Relaxed crystal structures

RbSm2CuSe4 (Cmcm), relaxed in PBE:
{"group": "Cmcm", "cell": {"a": 4.203, "b": 14.552, "c": 14.6}, "sites": [["Rb", "4c", 0, 0.1092, 0.25], ["Sm", "8f", 0, 0.3656, 0.0633], ["Cu", "4c", 0, 0.838, 0.25], ["Se", "4a", 0, 0, 0], ["Se", "4c", 0, 0.4293, 0.25], ["Se", "8f", 0, 0.2621, 0.6119]]}

AgBaSmSe3 (Cmcm), relaxed in PBE:
{"group": "Cmcm", "cell": {"a": 4.321, "b": 14.339, "c": 10.919}, "sites": [["Ba", "4c", 0, 0.751, 0.25], ["Sm", "4a", 0, 0, 0], ["Ag", "4c", 0, 0.4715, 0.25], ["Se", "8f", 0, 0.3627, 0.0551], ["Se", "4c", 0, 0.0816, 0.25]]}

LiSmSe2 (I41/amd), relaxed in PBE:
{"group": "I4_1/amd", "origin": 1, "cell": {"a": 5.798, "c": 11.752}, "sites": [["Sm", "4a", 0, 0, 0], ["Li", "4b", 0, 0, 0.5], ["Se", "8e", 0, 0, 0.248]]}

LiSmSe2 (R-3m), relaxed in PBE:
{"group": "R-3m", "cell": {"a": 4.15, "c": 19.577}, "sites": [["Sm", "3a", 0, 0, 0], ["Li", "3b", 0, 0, 0.5], ["Se", "6c", 0, 0, 0.2477]]}

SmRhSe3 (Pnma), relaxed in PBE:
{"group": "Pnma", "cell": {"a": 8.184, "b": 3.966, "c": 13.245}, "sites": [["Sm", "4c", 0.397, 0.25, 0.8288], ["Rh", "4c", 0.1761, 0.25, 0.0458], ["Se", "4c", 0.3216, 0.25, 0.214], ["Se", "4c", 0.1477, 0.25, 0.4976], ["Se", "4c", -0.0078, 0.25, 0.8965]]}

KSmSe4 (P4/nbm), relaxed in PBE:
{"group": "P4/nbm", "origin": 2, "cell": {"a": 6.339, "c": 8.454}, "sites": [["Sm", "2a", 0.25, 0.25, 0], ["K", "2b", 0.25, 0.25, 0.5], ["Se", "8m", 0.6144, 0.3856, 0.2099]]}

SrSmCuSe3 (Cmcm), relaxed in PBE:
{"group": "Cmcm", "cell": {"a": 4.138, "b": 13.656, "c": 10.857}, "sites": [["Sr", "4c", 0, 0.7522, 0.25], ["Sm", "4a", 0, 0, 0], ["Cu", "4c", 0, 0.4729, 0.25], ["Se", "8f", 0, 0.3599, 0.0722], ["Se", "4c", 0, 0.08, 0.25]]}

BaSmAuSe3 (Cmcm), relaxed in PBE:
{"group": "Cmcm", "cell": {"a": 4.288, "b": 14.334, "c": 10.891}, "sites": [["Ba", "4c", 0, 0.7528, 0.25], ["Sm", "4a", 0, 0, 0], ["Au", "4c", 0, 0.4671, 0.25], ["Se", "8f", 0, 0.361, 0.0543], ["Se", "4c", 0, 0.0816, 0.25]]}

SmRhSe (F-43m), relaxed in PBE:
{"group": "F-43m", "cell": {"a": 6.407}, "sites": [["Sm", "4a", 0, 0, 0], ["Se", "4b", 0.5, 0.5, 0.5], ["Rh", "4c", 0.25, 0.25, 0.25]]}
